Relaxed structures: amorphous Si34Ge26Se40

A learned potential made each cell by melting and quenching, and DFT then relaxed it at 0 K.

A cell of the glass, with its volume free (26 Ge, 40 Se and 34 Si atoms), relaxed in r2SCAN+rVV10:
100
Lattice="13.5639 0 0 0 13.5639 0 0 0 13.5639" pbc="T T T"
Se 12.37 3.415 0.007
Se 5.173 3.638 0.098
Si 10.277 10.212 0.092
Se 8.633 3.575 0.224
Si 10.377 7.872 0.412
Si 12.681 7.551 0.546
Si 6.381 9.369 0.683
Si 2.722 8.57 0.908
Ge 6.961 6.976 1.026
Si 13.267 5.415 1.293
Si 1.174 11.471 1.297
Si 0.532 9.192 1.495
Ge 1.935 4.716 1.556
Se 3.423 11.835 1.618
Ge 5.667 5.13 2.055
Se 10.869 10.807 2.208
Ge 8.871 7.756 2.406
Se 9.731 0.662 2.456
Se 6.699 10.57 2.656
Se 0.232 12.991 2.744
Se 10.707 4.242 2.905
Si 3.54 5.92 2.923
Si 4.004 8.207 2.866
Se 5.761 1.284 2.987
Se 0.963 2.944 2.997
Ge 6.96 3.351 3.312
Si 8.856 10.081 3.31
Si 12.95 4.544 3.425
Si 9.283 2.577 3.567
Ge 0.159 9.289 3.838
Ge 9 12.56 4.109
Se 8.662 6.28 4.359
Si 13.171 11.587 4.431
Si 2.389 8.772 4.526
Se 12.003 7.886 4.707
Ge 11.894 1.247 4.967
Se 3.411 5.117 5.058
Si 13.337 6.092 5.211
Se 4.473 11.725 5.159
Ge 6.231 1.22 5.373
Se 11.187 12.334 5.392
Se 6.411 3.598 5.625
Se 9.002 9.725 5.636
Si 1.996 6.789 5.691
Se 2.661 1.647 5.831
Se 9.668 2.223 5.823
Si 7.92 7.75 5.929
Si 2.713 10.546 6.038
Ge 8.265 0.139 6.246
Si 4.307 0.138 6.274
Se 5.641 7.989 6.283
Si 0.873 11.973 6.343
Si 1.118 0.581 7.129
Se 12.574 5.106 7.14
Se 12.7 1.634 7.282
Se 8.435 6.776 7.971
Se 6.769 10.864 8.048
Se 13.023 11.19 7.977
Ge 2.167 7.218 8.08
Se 5.115 4.768 8.204
Si 6.173 6.795 8.168
Ge 2.893 9.616 8.231
Se 4.258 13.269 8.529
Si 13.435 6.584 8.654
Se 9.61 13.076 8.819
Si 4.705 10.997 9.07
Se 11.791 8.087 9.169
Ge 1.507 0.806 9.503
Si 1.117 10.614 9.459
Se 3.04 2.657 9.583
Si 3.664 5.961 9.553
Si 7.854 11.926 9.781
Se 5.309 7.512 10.226
Se 10.015 3.731 10.272
Ge 12.921 1.466 10.447
Ge 0.172 5.297 10.641
Se 6.945 1.99 10.728
Ge 13.176 9.278 10.75
Ge 11.207 13.169 10.669
Si 2.421 4.406 10.93
Se 8.359 10.012 10.925
Ge 1.917 12.364 10.921
Si 12.136 3.609 11.215
Ge 6.385 13.145 11.33
Ge 5.979 4.603 11.394
Ge 4.281 11.685 11.394
Si 8.957 2.408 11.834
Ge 11.897 11.066 11.983
Se 9.767 6.703 12.068
Ge 0.268 7.301 12.067
Se 10.141 0.639 12.602
Se 2.609 7.042 12.744
Ge 0.246 1.197 12.757
Si 7.886 5.579 12.796
Ge 0.312 12.279 12.845
Si 8.045 10.643 13.12
Si 2.88 3.71 13.174
Se 2.545 1.449 13.328
Ge 4.199 10.263 13.508
Se 7.122 12.713 13.55

A cell of the glass, with its volume free (26 Ge, 40 Se and 34 Si atoms), relaxed in r2SCAN+rVV10:
100
Lattice="13.5453 0 0 0 13.5453 0 0 0 13.5453" pbc="T T T"
Ge 11.292 6.848 0.064
Si 9.023 1.395 0.271
Se 0.106 6.92 0.463
Se 10.492 10.642 0.487
Se 7.535 7.165 0.579
Se 0.816 10.638 0.626
Ge 6.053 12.572 0.693
Si 3.094 10.247 1.026
Ge 11.442 1.019 1.133
Se 4.485 5.502 1.06
Se 6.626 10.299 1.272
Se 1.184 2.972 1.583
Si 0.552 8.693 1.786
Ge 7.7 0.306 1.901
Si 2.497 0.789 1.954
Si 8.778 10.325 1.979
Ge 4.034 12.318 1.995
Ge 9.123 4.589 2.058
Ge 10.433 6.633 2.345
Se 2.757 8.32 2.292
Si 8.572 8.05 2.499
Se 10.693 2.885 2.856
Se 11.15 12.979 3.096
Ge 4.233 1.958 3.238
Si 5.247 5.122 3.19
Si 8.979 12.304 3.181
Ge 6.657 1.754 3.548
Si 7.3 4.018 3.51
Se 12.73 9.218 3.55
Se 1.486 13.422 3.886
Si 11.943 7.154 4.139
Se 0.001 5.511 4.257
Se 5.333 7.219 4.305
Ge 4.994 11.987 4.338
Se 3.651 4.044 4.363
Si 11.952 3.904 4.548
Si 7.651 7.242 4.576
Si 3.573 0.361 4.851
Ge 2.063 10.238 4.876
Ge 7.418 12.045 5.028
Se 13.024 2.075 5.387
Si 8.105 5.044 5.385
Si 7.195 0.766 5.732
Se 4.374 10.222 5.743
Se 2.054 7.741 5.8
Se 10.682 11.077 6.021
Ge 10.388 4.937 6.069
Se 9.268 1.671 6.206
Si 10.806 7.304 6.217
Si 8.583 8.175 6.528
Si 8.503 10.538 6.621
Se 0.779 11.591 6.623
Ge 4.246 6.426 6.678
Se 3.438 1.493 6.848
Se 6.822 4.846 7.295
Si 5.543 0.809 7.417
Ge 13.111 2.76 7.673
Si 0.978 8.093 7.754
Se 1.597 3.958 8.108
Si 12.18 7.679 8.1
Ge 11.067 3.98 8.225
Si 7.307 6.961 8.207
Se 5.371 8.14 8.171
Si 10.727 11.488 8.281
Si 9.769 1.933 8.428
Si 0.82 10.307 8.447
Se 5.257 12.347 8.432
Se 13.331 0.722 8.927
Se 8.516 11.157 8.858
Si 11.144 0.117 9.078
Si 12.148 9.836 9.118
Se 5.989 2.214 9.403
Se 2.227 7.118 9.45
Ge 12.081 5.774 9.635
Si 0.906 5.26 9.845
Se 2.242 10.837 10.135
Se 2.925 0.799 10.219
Si 8.262 2.217 10.178
Si 5.121 0.144 10.32
Ge 7.696 6.428 10.642
Ge 5.995 10.069 11.023
Se 5.505 5.461 11.188
Ge 8.906 4.346 11.325
Se 10.619 13.05 11.263
Se 12.342 9.637 11.363
Ge 1.755 8.93 11.601
Si 8.536 0.417 11.726
Ge 6.568 12.47 11.849
Ge 11.23 5.032 11.85
Se 1.896 5.075 11.916
Se 12.403 2.901 12.07
Ge 7.858 8.512 12.064
Si 2.711 1.668 12.296
Ge 10.328 8.845 12.465
Se 4.16 9.252 12.698
Si 1.024 3.181 12.892
Se 4.922 2.118 12.99
Si 5.793 4.273 13.173
Se 1.969 13.394 13.421
Ge 8.168 3.656 13.543

A cell of the glass, with its volume free (26 Ge, 40 Se and 34 Si atoms), relaxed in r2SCAN+rVV10:
100
Lattice="13.7181 0 0 0 13.7181 0 0 0 13.7181" pbc="T T T"
Se 13.463 13.511 0.34
Se 10.21 5.929 0.366
Ge 9.289 12.663 0.448
Se 4.298 13.121 0.514
Se 4.499 6.191 0.58
Si 9.287 7.989 0.639
Se 13.372 4.363 0.752
Ge 6.017 9.495 0.84
Se 2.987 2.808 1.204
Si 1.851 8.471 1.168
Si 0.47 11.533 1.287
Si 6.862 1.847 1.633
Se 7.115 4.139 1.695
Si 4.554 1.259 1.849
Se 7.308 7.582 1.757
Se 10.528 9.441 1.82
Ge 2.843 11.774 1.899
Si 3.81 9.558 1.958
Si 0.573 5.055 2.762
Ge 8.828 12.497 2.832
Ge 0.868 7.389 3.053
Si 2.61 3.895 3.208
Ge 7.098 10.795 3.189
Ge 13.018 11.182 3.384
Se 13.209 1.998 3.502
Si 7.939 0.887 3.553
Se 4.223 5.455 3.704
Ge 8.835 9.114 3.838
Si 4.171 0.742 4.103
Se 10.888 5.135 4.142
Si 2.866 12.527 4.144
Ge 4.386 8.837 4.237
Si 13.107 8.888 4.229
Ge 10.864 12.208 4.238
Se 9.787 1.948 4.278
Si 12.967 4.104 4.438
Ge 2.7 7.136 4.684
Ge 10.826 8.026 4.836
Si 0.644 12.447 4.915
Si 6.238 0.296 5.095
Si 2.987 2.488 5.094
Se 7.485 5.29 5.057
Ge 6.712 7.967 5.224
Si 13.158 0.691 5.436
Si 4.038 10.911 5.375
Ge 6.312 11.646 5.415
Se 10.09 10.395 5.667
Ge 10.733 0.306 6.013
Si 9.602 5.267 6.091
Se 0.529 8.874 6.238
Ge 1.198 1.854 6.615
Ge 4.114 4.031 6.583
Ge 0.378 4.18 6.604
Ge 2.326 5.729 6.661
Si 0.765 11.104 6.833
Si 6.197 5.206 7.008
Se 10.216 7.216 7.052
Se 6.121 1.136 7.2
Se 5.698 7.393 7.392
Si 3.062 11.33 7.416
Se 9.456 3.529 7.577
Se 7.397 11.161 7.592
Se 12.576 11.289 8.111
Ge 4.246 13.469 8.142
Se 12.705 4.653 8.491
Ge 2.418 1.382 8.748
Si 7.676 4.444 8.737
Se 2.096 6.882 8.733
Se 3.64 3.413 8.863
Si 5.617 11.615 8.911
Se 4.03 9.99 9.005
Si 0.574 5.581 9.825
Se 12.832 0.766 9.858
Se 9.199 0.156 9.958
Se 8.359 6.259 10.046
Si 13.241 12.166 10.082
Se 5.658 1.288 10.516
Si 6.992 3.159 10.579
Se 1.659 12.053 10.672
Ge 1.48 0.848 11.129
Se 1.523 4.003 11.246
Si 10.972 0.898 11.265
Se 6.365 11.674 11.335
Si 7.345 0.062 11.384
Se 13.193 6.801 11.439
Se 11.718 11.126 11.429
Se 5.388 4.498 11.485
Se 10.904 3.136 11.627
Se 3.327 8.155 11.626
Si 6.952 6.094 11.901
Si 8.704 2.984 12.255
Se 8.942 8.908 12.289
Ge 5.45 7.801 12.748
Si 0.791 5.479 12.816
Ge 11.416 12.928 12.951
Ge 7.812 10.803 13.246
Si 2.558 6.902 13.376
Ge 8.075 0.974 13.455
Si 8.215 4.896 13.526
Se 0.331 9.699 13.66

A cell of the glass, with its volume free (26 Ge, 40 Se and 34 Si atoms), relaxed in r2SCAN+rVV10:
100
Lattice="13.5615 0 0 0 13.5615 0 0 0 13.5615" pbc="T T T"
Se 8.377 0.138 0.061
Ge 13.523 8.349 0.34
Ge 1.891 0.018 0.433
Ge 5.871 5.117 0.405
Ge 10.147 4.746 0.485
Se 2.212 5.399 0.607
Si 3.851 3.801 0.712
Ge 2.46 11.217 0.717
Ge 12.228 11.684 0.795
Si 10.129 1.235 1.056
Ge 4.937 11.371 1.126
Se 13.214 3.062 1.448
Se 9.263 6.738 1.662
Ge 6.55 9.539 1.7
Se 13.121 6.53 1.889
Ge 1.182 9.554 2.066
Se 5.91 1.623 2.153
Se 4.52 8.014 2.152
Ge 0.649 1.068 2.343
Se 9.42 2.998 2.277
Se 10.553 12.959 2.459
Si 5.872 6.208 2.661
Si 4.12 2.916 2.838
Si 11.148 6.784 2.948
Si 12.663 10.414 2.881
Si 5.305 13.097 2.871
Si 12.433 0.084 3.701
Ge 2.337 7.904 3.657
Si 11.022 8.938 3.841
Ge 2.469 1.561 3.898
Si 4.874 4.657 4.145
Se 8.637 9.305 4.123
Se 3.411 12.934 4.072
Ge 11.002 4.713 4.237
Ge 7.748 6.897 4.208
Se 7.095 12.477 4.331
Se 13.217 11.76 4.653
Se 13.362 4.497 4.843
Se 6.703 3.775 5.22
Se 2.893 9.819 5.161
Se 3.073 5.44 5.341
Se 11.421 1.279 5.367
Ge 9.695 6.191 5.751
Si 13.149 2.628 6.095
Se 6.155 7.391 6.099
Ge 10.212 8.695 6.053
Si 1.756 1.759 6.174
Se 13.459 7.709 6.179
Si 6.532 12.607 6.535
Si 6.702 5.349 6.896
Ge 1.574 9.236 6.998
Se 1.652 13.137 6.952
Ge 2.67 3.825 7.112
Se 5.281 10.888 7.278
Se 5.98 1.049 7.453
Se 8.831 12.472 7.474
Se 8.813 5.166 7.712
Si 10.044 10.362 7.832
Se 11.993 11.562 7.975
Se 12.574 3.078 8.274
Ge 0.423 6.789 8.34
Se 4.981 4.676 8.381
Se 2.711 7.692 8.483
Si 0.815 4.473 8.57
Si 0.241 10.335 8.731
Si 2.52 13.063 9.08
Si 4.548 11.844 9.26
Se 2.727 1.749 9.472
Se 7.35 8.438 9.466
Si 5.919 0.117 9.619
Si 8.174 13.072 9.733
Ge 13.24 8.412 10.045
Si 9.268 9.602 9.951
Se 9.027 1.561 10.217
Si 1.154 11.728 10.399
Si 5.722 4.272 10.601
Se 7.896 4.929 10.734
Ge 1.046 4.596 10.942
Se 12.764 12.757 10.997
Se 10.704 6.318 11.146
Si 11.084 8.524 11.094
Si 4.553 10.422 11.184
Se 9.069 11.516 11.159
Ge 5.485 1.811 11.354
Si 5.99 8.469 11.375
Si 1.669 2.335 11.454
Se 11.417 3.097 11.64
Ge 4.954 6.233 11.867
Si 1.266 8.204 11.86
Si 2.546 6.182 11.99
Si 2.314 10.346 11.979
Si 7.754 1.828 12.195
Si 0.233 0.677 12.382
Se 5.489 12.123 12.45
Ge 12.572 5.149 12.475
Ge 3.483 1.845 12.936
Ge 7.965 4.101 13.014
Se 7.421 8.702 13.111
Si 12.081 1.856 13.415
Se 11.307 9.346 13.382

A cell of the glass, with its volume free (26 Ge, 40 Se and 34 Si atoms), relaxed in r2SCAN+rVV10:
100
Lattice="13.6837 0 0 0 13.6837 0 0 0 13.6837" pbc="T T T"
Ge 5.387 1.538 0.039
Se 12.144 9.039 0.216
Se 7.938 9.342 0.218
Si 8.559 13.089 0.415
Si 7.46 7.115 0.71
Se 9.072 1.602 0.771
Se 4.225 4.256 1.024
Si 12.443 6.927 1.033
Ge 5.163 7.563 1.147
Ge 6.687 3.407 1.158
Si 5.898 9.785 1.227
Si 1.069 6.888 1.256
Se 1.819 9.04 1.768
Se 3.534 12.322 1.802
Si 4.932 0.531 2.24
Si 0.799 3.126 2.188
Se 12.291 2.441 2.356
Se 8.186 11.928 2.378
Si 8.523 6.842 2.749
Se 9.833 4.964 2.783
Ge 1.366 5.322 2.97
Si 3.665 5.032 3.067
Si 11.344 6.685 3.138
Si 4.703 10.609 3.135
Se 9.951 8.517 3.344
Si 4.621 7.106 3.413
Si 6.687 13.201 3.505
Si 3.126 8.907 3.701
Se 6.795 4.068 3.955
Ge 1.747 2.047 4.094
Se 11.044 13.086 4.063
Si 12.52 1.127 4.239
Se 0.747 13.583 4.153
Se 4.066 1.406 4.362
Ge 6.797 6.478 4.362
Se 7.696 1.022 4.878
Ge 4.625 3.848 4.892
Se 5.584 11.721 4.888
Ge 0.854 6.431 5.124
Se 13.379 10.025 5.073
Se 12.155 6.323 5.237
Si 1.505 8.771 5.413
Si 9.463 13.425 5.635
Se 12.35 2.551 6.035
Si 0.959 2.813 6.296
Se 8.913 11.321 6.375
Si 7.344 6.201 6.697
Se 4.906 8.817 6.771
Se 7.718 3.959 7.037
Ge 13.607 11.744 6.965
Ge 1.589 5.062 7.094
Ge 4.048 4.853 7.224
Se 9.105 7.526 7.386
Si 2.688 9.331 7.366
Se 2.461 11.568 7.357
Se 1.81 1.11 7.502
Se 9.86 0.771 7.637
Si 5.385 6.82 7.785
Si 8.46 12.698 8.124
Se 6.19 13.031 8.365
Se 12.487 10.431 8.82
Se 4.528 3.223 9.025
Se 12.593 6.351 8.973
Si 1.199 6.305 9.197
Ge 1.696 2.541 9.45
Ge 7.179 4.139 9.43
Ge 2.136 8.571 9.541
Si 8.842 6.937 9.597
Se 9.731 4.773 9.795
Ge 6.397 7.033 9.981
Se 9.008 11.997 10.25
Se 12.911 2.264 10.424
Se 6.157 9.416 10.425
Ge 0.606 10.469 10.385
Ge 6.92 13.269 10.619
Se 2.838 0.655 10.777
Se 7.443 1.957 10.884
Se 10.026 8.271 11.012
Si 3.87 4.126 11.128
Si 1.689 5.088 11.147
Si 12.07 7.11 11.08
Si 4.018 9.015 11.141
Ge 0.329 13.481 11.121
Ge 10.991 13.383 11.364
Si 5.463 5.742 11.765
Si 13.625 3.763 12.037
Ge 0.014 8.609 12.013
Se 3.241 11.033 12.017
Ge 9.652 1.923 12.095
Ge 9.683 4.456 12.237
Si 3.387 2.167 12.477
Si 1.743 6.858 12.715
Ge 11.927 5.401 12.802
Si 4.025 7.328 12.76
Ge 6.365 13.072 13.008
Ge 7.41 5.115 13.084
Se 10.399 12.035 13.344
Se 0.245 0.182 13.526
Ge 1.215 2.373 13.592
Si 4.814 11.371 13.633

A cell of the glass, with its volume free (26 Ge, 40 Se and 34 Si atoms), relaxed in r2SCAN+rVV10:
100
Lattice="13.5975 0 0 0 13.5975 0 0 0 13.5975" pbc="T T T"
Se 5.91 1.846 0.034
Ge 0.003 7.152 -0.001
Se 3.286 9.479 0.831
Ge 2.091 3.168 0.983
Se 6.546 5.816 1.107
Se 7.485 12.164 1.325
Si 13.297 3.358 1.394
Se 8.991 8.618 1.377
Se 3.014 5.567 1.602
Si 12.169 10.56 1.685
Se 0.566 11.828 1.929
Si 9.726 12.905 1.944
Se 12.607 8.276 2.155
Ge 12.023 1.331 2.257
Se 8.295 2.763 2.438
Si 8.223 6.7 2.392
Se 10.264 5.684 2.549
Se 4.482 13.469 2.488
Si 2.159 10.265 2.596
Ge 2.446 1.415 2.66
Se 10.611 11.085 3.24
Se 13.263 4.698 3.278
Si 1.605 5.922 3.369
Se 5.547 10.092 3.504
Ge 0.389 0.259 3.578
Ge 8.463 0.587 3.594
Ge 1.056 8.327 3.571
Si 3.771 11.565 3.753
Si 9.634 3.923 3.852
Si 6.058 0.657 4.21
Se 5.172 6.295 4.345
Si 11.262 2.341 4.412
Se 5.439 2.844 4.477
Si 7.42 6.489 4.642
Si 3.161 2.582 4.697
Si 2.361 4.83 5.309
Se 9.728 1.039 5.606
Se 13.449 8.48 5.615
Se 8.485 4.769 5.698
Si 6.064 9.779 5.721
Se 12.803 12.324 5.811
Se 7.969 8.387 5.909
Si 3.478 12.39 5.921
Si 5.653 13.123 6.244
Si 2.478 0.929 6.279
Si 3.951 6.353 6.344
Si 12.572 2.575 6.368
Se 7.343 11.581 6.442
Se 0.318 4.577 6.521
Si 0.387 10.464 6.637
Si 0.206 0.586 6.841
Si 4.209 8.743 6.883
Si 2.656 10.557 7.109
Se 11.062 9.035 7.815
Se 5.811 1.056 7.963
Se 4.961 5.101 8.013
Se 11.179 3.096 8.093
Si 3.55 1.513 8.304
Ge 7.6 8.044 8.544
Si 12.875 10.147 8.626
Se 1.817 7.122 8.921
Si 3.256 3.801 9.002
Ge 1.014 4.837 9.045
Ge 5.299 8.754 9.008
Ge 8.143 5.546 9.129
Si 13.559 0.319 9.158
Se 5.276 11.179 9.26
Si 3.02 11.285 9.315
Ge 9.361 9.587 9.453
Ge 2.316 13.581 9.744
Si 12.338 12.062 9.899
Ge 12.137 2.067 10.083
Se 8.234 2.585 10.127
Ge 0.53 8.775 10.098
Ge 9.864 12.081 10.097
Se 10.421 5.922 10.318
Ge 9.912 1.02 10.77
Se 6.484 5.61 11.064
Ge 4.41 7.582 11.054
Si 10.315 8.122 11.147
Se 2.39 9.965 11.092
Ge 5.373 1.262 11.219
Ge 13.591 3.702 11.183
Se 3.655 4.011 11.286
Se 6.781 12.796 11.418
Ge 12.524 8.565 11.944
Se 13.276 12.329 12.033
Se 2.975 0.257 12.055
Ge 1.974 2.534 12.209
Se 6.04 8.992 12.411
Se 9.777 11.235 12.442
Ge 8.144 3.41 12.536
Ge 10.209 5.075 12.78
Si 7.077 7.041 12.773
Si 11.932 10.725 12.9
Si 9.318 7.326 13.066
Se 9.541 1.27 13.199
Ge 12.627 4.881 13.208
Si 7.421 0.149 13.321
Ge 2.518 7.343 13.397
